Relaxed surfaces of BaAl2In2 (I4/mmm)

Miller indices refer to the conventional cell with roughly a = 4.7 Å, c = 12.2 Å. A slab's termination, or an adsorbate's site, needn't be the most stable one. Unless it was free, the lattice is the bulk crystal's, which may come from another functional.

A (112) slab (10 Al, 5 Ba and 10 In atoms), relaxed in r2SCAN with the first 7 atoms held:
25
Lattice="6.7221 0 0 0 6.8034 0 0 0 28.9135" pbc="T T F"
In 3.361 4.736 12.247
In 0 0.569 13.744
Ba 3.361 1.822 14.457
Al 1.681 5.224 14.457
Al 5.042 5.224 14.457
In 0 3.076 15.169
In 3.361 5.711 16.667
In 0 3.243 8.015
Ba 3.361 4.811 8.513
Al 1.991 1.393 8.665
Al 4.731 1.393 8.665
In 0 6.189 8.949
In 3.361 2.117 11.007
Al 1.556 6.789 11.385
Al 5.167 6.789 11.385
Ba 0 3.449 11.601
Ba 0 0.195 17.313
Al 1.556 3.659 17.528
Al 5.167 3.659 17.528
In 3.361 1.527 17.906
In 0 4.258 19.965
Al 1.991 2.251 20.249
Al 4.731 2.251 20.249
Ba 3.361 5.636 20.401
In 0 0.401 20.899

A (103) slab (10 Al, 5 Ba and 10 In atoms), relaxed in r2SCAN:
25
Lattice="4.7532 0 0 -2.3766 9.2641 0 0 0 29.4573" pbc="T T F"
In 0 8.196 7.759
Al 2.374 1.604 8.209
Ba 2.375 5.573 8.509
In -0.003 2.809 8.917
Al 2.378 9.234 9.419
Al 0 7.726 10.626
In -0.003 4.858 11.082
Ba 2.377 1.991 11.77
In 2.375 8.385 12.14
Al 2.373 5.599 12.468
Al 0 3.984 13.791
In 0.001 1.17 14.285
Ba 0 7.554 14.729
In 2.376 4.673 15.172
Al 2.377 1.86 15.666
Al 0.003 0.244 16.989
In 2.378 6.722 17.317
Ba 0 3.852 17.687
In 2.38 0.985 18.375
Al 0 7.382 18.832
Al 2.375 5.874 20.038
In 2.379 3.034 20.541
Ba 0.001 0.27 20.948
Al 0.002 4.24 21.248
In 0 6.911 21.698

A (001) slab (12 Al, 6 Ba and 12 In atoms), relaxed in r2SCAN with the first 16 atoms held:
30
Lattice="6.7221 0 0 0 6.7221 0 0 0 33.5455" pbc="T T F"
In 0 0 12.373
In 3.361 3.361 12.373
Ba 3.361 0 13.815
Ba 0 3.361 13.815
In 0 0 15.257
In 3.361 3.361 15.257
Al 1.681 1.681 16.773
Al 5.042 1.681 16.773
Al 1.681 5.042 16.773
Al 5.042 5.042 16.773
In 3.361 0 18.289
In 0 3.361 18.289
Ba 0 0 19.73
Ba 3.361 3.361 19.73
In 3.361 0 21.172
In 0 3.361 21.172
Ba 0 0 8.191
In 3.361 0 9.048
In 0 3.361 9.446
Al 1.799 1.618 10.846
Al 4.923 1.618 10.846
Al 1.799 5.104 10.846
Al 4.923 5.104 10.846
Al 1.799 1.743 22.699
Al 4.923 1.743 22.699
Al 1.799 4.979 22.699
Al 4.923 4.979 22.699
In 0 0 24.099
In 3.361 3.361 24.497
Ba 0 3.361 25.355
